Relaxed structures: R-3m KPrS2(0001) on Pnma GeS(100)

2 cells of KPrS2(0001) on 2 of GeS(100), with [1-210] along [001]; the film is strained by +4.8% and −1.1% in the plane and −1.6% along its normal. The learned potential PET-MAD placed the film on the substrate, for up to three pairs of terminations. DFT then relaxed up to 6 Å on each side of the interface, with the rest of the substrate held and the rest of the film rigid, and the same atoms of each slab alone.

The interface (20 Ge, 6 K, 6 Pr and 32 S atoms), relaxed in r2SCAN+rVV10:
64
Lattice="0 4.4093 0 -7.2042 0 0 0 0 60.48" pbc="T T F"
Ge -4.503 2.646 6.523
Ge -0.901 2.646 6.523
S -6.301 4.247 6.833
S -2.699 4.247 6.833
S -4.499 2.056 8.865
S -0.897 2.056 8.865
Ge -6.3 0.457 9.166
Ge -2.698 0.457 9.166
Ge -4.503 3.83 11.888
Ge -0.9 3.83 11.888
S -6.304 2.235 12.183
S -2.702 2.235 12.183
S -4.503 0.03 14.253
S -0.9 0.03 14.253
Ge -6.304 1.626 14.548
Ge -2.702 1.626 14.548
Ge -4.503 2.784 17.147
Ge -0.9 2.784 17.147
S -6.304 4.379 17.442
S -2.702 4.379 17.442
S -4.503 2.174 19.512
S -0.9 2.174 19.512
Ge -6.304 0.579 19.807
Ge -2.702 0.579 19.807
Ge -4.503 3.83 22.406
Ge -0.9 3.83 22.406
S -6.304 2.235 22.702
S -2.702 2.235 22.702
S -4.503 0.03 24.771
S -0.9 0.03 24.771
Ge -6.304 1.626 25.067
Ge -2.702 1.626 25.067
Ge -4.531 2.677 27.777
Ge -0.884 2.673 27.784
S -2.706 4.276 28.021
S -6.311 4.277 28.119
S -4.501 2.056 30.131
S -0.917 2.056 30.142
Ge -2.705 0.445 30.33
Ge -6.31 0.459 30.507
K -2.79 2.718 33.001
S -1.631 0.505 34.724
S -5.203 2.704 34.777
Pr -0.425 2.707 36.24
Pr -4.075 0.502 36.28
S -6.507 0.502 37.778
S -2.863 2.705 37.784
K -1.718 0.501 39.861
K -5.319 2.706 39.861
S -4.096 0.501 41.941
S -0.494 2.706 41.941
Pr -6.52 0.5 43.454
Pr -2.918 2.705 43.454
S -1.74 0.5 44.967
S -5.342 2.705 44.967
K -4.119 0.501 47.047
K -0.517 2.706 47.047
S -6.511 0.501 49.1
S -2.966 2.707 49.091
Pr -1.751 0.498 50.602
Pr -5.389 2.702 50.667
S -0.616 2.707 52.129
S -4.166 0.499 52.204
K -3.013 2.702 53.94

The strained slab of R-3m KPrS2(0001) alone (6 K, 6 Pr and 12 S atoms), relaxed in r2SCAN+rVV10:
24
Lattice="0 4.4093 0 -7.2042 0 0 0 0 34.56" pbc="T T F"
K -2.821 2.707 6.819
S -1.658 0.502 8.534
S -5.203 2.706 8.615
Pr -4.082 0.501 10.121
Pr -0.435 2.704 10.061
S -6.523 0.502 11.597
S -2.864 2.707 11.615
K -1.721 0.501 13.684
K -5.323 2.705 13.684
S -4.1 0.501 15.764
S -0.498 2.706 15.764
Pr -6.524 0.5 17.277
Pr -2.922 2.705 17.277
S -1.744 0.5 18.79
S -5.346 2.705 18.79
K -4.122 0.501 20.87
K -0.52 2.705 20.87
S -6.514 0.5 22.923
S -2.969 2.707 22.914
Pr -1.755 0.497 24.424
Pr -5.393 2.702 24.489
S -4.17 0.499 26.027
S -0.619 2.706 25.952
K -3.016 2.702 27.763
